Relaxed structures from a DFT study of Hf on Nb's site in Nb (Im-3m)

They can include metastable forms and reference structures, such as a clean host or a free molecule. Learned potentials proposed many of the starting structures, and made any amorphous part.

A periodic cell (HfNb215), relaxed in r2SCAN:
216
Lattice="-9.9131 9.9131 9.9131 9.9131 -9.9131 9.9131 9.9131 9.9131 -9.9131" pbc="T T T"
Nb 8.224 8.224 -8.224
Nb 6.601 6.601 -6.601
Nb 9.913 6.6 -6.6
Nb 6.6 9.913 -6.6
Nb 4.957 4.957 -4.957
Nb 8.263 4.954 -4.954
Nb 11.564 4.954 -4.954
Nb 4.954 8.263 -4.954
Nb 8.263 8.263 -4.952
Nb 4.954 11.564 -4.954
Nb 3.312 3.312 -3.312
Nb 6.612 3.304 -3.304
Nb 9.913 3.303 -3.303
Nb 13.214 3.304 -3.304
Nb 3.304 6.612 -3.304
Nb 6.609 6.609 -3.301
Nb 9.913 6.606 -3.299
Nb 3.303 9.913 -3.303
Nb 6.606 9.913 -3.299
Nb 3.304 13.214 -3.304
Nb 1.69 1.69 -1.69
Nb 4.962 1.65 -1.65
Nb 8.26 1.652 -1.652
Nb 11.567 1.652 -1.652
Nb 14.865 1.65 -1.65
Nb 1.65 4.962 -1.65
Nb 4.959 4.959 -1.65
Nb 8.262 4.957 -1.651
Nb 11.564 4.957 -1.651
Nb 1.652 8.26 -1.652
Nb 4.957 8.262 -1.651
Nb 8.261 8.261 -1.654
Nb 1.652 11.567 -1.652
Nb 4.957 11.564 -1.651
Nb 1.65 14.865 -1.65
Hf 0 0 0
Nb 3.287 0 0
Nb 6.611 0 0
Nb 9.913 0 0
Nb 13.215 0 0
Nb 16.539 0 0
Nb 0 3.287 0
Nb 3.313 3.313 0
Nb 6.614 3.307 0
Nb 9.913 3.304 0
Nb 13.212 3.307 0
Nb 0 6.611 0
Nb 3.307 6.614 0
Nb 6.61 6.61 0
Nb 9.913 6.609 0
Nb 0 9.913 0
Nb 3.304 9.913 0
Nb 6.609 9.913 0
Nb 0 13.215 0
Nb 3.307 13.212 0
Nb 0 16.539 0
Nb 1.69 -1.69 1.69
Nb 4.962 -1.65 1.65
Nb 8.26 -1.652 1.652
Nb 11.567 -1.652 1.652
Nb 14.865 -1.65 1.65
Nb -1.69 1.69 1.69
Nb 1.69 1.69 1.69
Nb 4.962 1.65 1.65
Nb 8.26 1.652 1.652
Nb 11.567 1.652 1.652
Nb 14.865 1.65 1.65
Nb -1.65 4.962 1.65
Nb 1.65 4.962 1.65
Nb 4.959 4.959 1.65
Nb 8.262 4.957 1.651
Nb 11.564 4.957 1.651
Nb -1.652 8.26 1.652
Nb 1.652 8.26 1.652
Nb 4.957 8.262 1.651
Nb 8.261 8.261 1.654
Nb -1.652 11.567 1.652
Nb 1.652 11.567 1.652
Nb 4.957 11.564 1.651
Nb -1.65 14.865 1.65
Nb 1.65 14.865 1.65
Nb 3.312 -3.312 3.312
Nb 6.612 -3.304 3.304
Nb 9.913 -3.303 3.303
Nb 13.214 -3.304 3.304
Nb 0 0 3.287
Nb 3.313 0 3.313
Nb 6.614 0 3.307
Nb 9.913 0 3.304
Nb 13.212 0 3.307
Nb -3.312 3.312 3.312
Nb 0 3.313 3.313
Nb 3.312 3.312 3.312
Nb 6.612 3.304 3.304
Nb 9.913 3.303 3.303
Nb 13.214 3.304 3.304
Nb -3.304 6.612 3.304
Nb 0 6.614 3.307
Nb 3.304 6.612 3.304
Nb 6.609 6.609 3.301
Nb 9.913 6.606 3.299
Nb -3.303 9.913 3.303
Nb 0 9.913 3.304
Nb 3.303 9.913 3.303
Nb 6.606 9.913 3.299
Nb -3.304 13.214 3.304
Nb 0 13.212 3.307
Nb 3.304 13.214 3.304
Nb 4.957 -4.957 4.957
Nb 8.263 -4.954 4.954
Nb 11.564 -4.954 4.954
Nb 1.65 -1.65 4.962
Nb 4.959 -1.65 4.959
Nb 8.262 -1.651 4.957
Nb 11.564 -1.651 4.957
Nb -1.65 1.65 4.962
Nb 1.65 1.65 4.962
Nb 4.959 1.65 4.959
Nb 8.262 1.651 4.957
Nb 11.564 1.651 4.957
Nb -4.957 4.957 4.957
Nb -1.65 4.959 4.959
Nb 1.65 4.959 4.959
Nb 4.957 4.957 4.957
Nb 8.263 4.954 4.954
Nb 11.564 4.954 4.954
Nb -4.954 8.263 4.954
Nb -1.651 8.262 4.957
Nb 1.651 8.262 4.957
Nb 4.954 8.263 4.954
Nb 8.263 8.263 4.952
Nb -4.954 11.564 4.954
Nb -1.651 11.564 4.957
Nb 1.651 11.564 4.957
Nb 4.954 11.564 4.954
Nb 6.601 -6.601 6.601
Nb 9.913 -6.6 6.6
Nb 3.304 -3.304 6.612
Nb 6.609 -3.301 6.609
Nb 9.913 -3.299 6.606
Nb 0 0 6.611
Nb 3.307 0 6.614
Nb 6.61 0 6.61
Nb 9.913 0 6.609
Nb -3.304 3.304 6.612
Nb 0 3.307 6.614
Nb 3.304 3.304 6.612
Nb 6.609 3.301 6.609
Nb 9.913 3.299 6.606
Nb -6.601 6.601 6.601
Nb -3.301 6.609 6.609
Nb 0 6.61 6.61
Nb 3.301 6.609 6.609
Nb 6.601 6.601 6.601
Nb 9.913 6.6 6.6
Nb -6.6 9.913 6.6
Nb -3.299 9.913 6.606
Nb 0 9.913 6.609
Nb 3.299 9.913 6.606
Nb 6.6 9.913 6.6
Nb 8.224 -8.224 8.224
Nb -8.224 8.224 8.224
Nb 8.224 8.224 8.224
Nb 4.954 -4.954 8.263
Nb 8.263 -4.952 8.263
Nb 1.652 -1.652 8.26
Nb 4.957 -1.651 8.262
Nb 8.261 -1.654 8.261
Nb -1.652 1.652 8.26
Nb 1.652 1.652 8.26
Nb 4.957 1.651 8.262
Nb 8.261 1.654 8.261
Nb -4.954 4.954 8.263
Nb -1.651 4.957 8.262
Nb 1.651 4.957 8.262
Nb 4.954 4.954 8.263
Nb 8.263 4.952 8.263
Nb -4.952 8.263 8.263
Nb -1.654 8.261 8.261
Nb 1.654 8.261 8.261
Nb 4.952 8.263 8.263
Nb 6.6 -6.6 9.913
Nb 3.303 -3.303 9.913
Nb 6.606 -3.299 9.913
Nb 0 0 9.913
Nb 3.304 0 9.913
Nb 6.609 0 9.913
Nb -3.303 3.303 9.913
Nb 0 3.304 9.913
Nb 3.303 3.303 9.913
Nb 6.606 3.299 9.913
Nb -6.6 6.6 9.913
Nb -3.299 6.606 9.913
Nb 0 6.609 9.913
Nb 3.299 6.606 9.913
Nb 6.6 6.6 9.913
Nb 4.954 -4.954 11.564
Nb 1.652 -1.652 11.567
Nb 4.957 -1.651 11.564
Nb -1.652 1.652 11.567
Nb 1.652 1.652 11.567
Nb 4.957 1.651 11.564
Nb -4.954 4.954 11.564
Nb -1.651 4.957 11.564
Nb 1.651 4.957 11.564
Nb 4.954 4.954 11.564
Nb 3.304 -3.304 13.214
Nb 0 0 13.215
Nb 3.307 0 13.212
Nb -3.304 3.304 13.214
Nb 0 3.307 13.212
Nb 3.304 3.304 13.214
Nb 1.65 -1.65 14.865
Nb -1.65 1.65 14.865
Nb 1.65 1.65 14.865
Nb 0 0 16.539
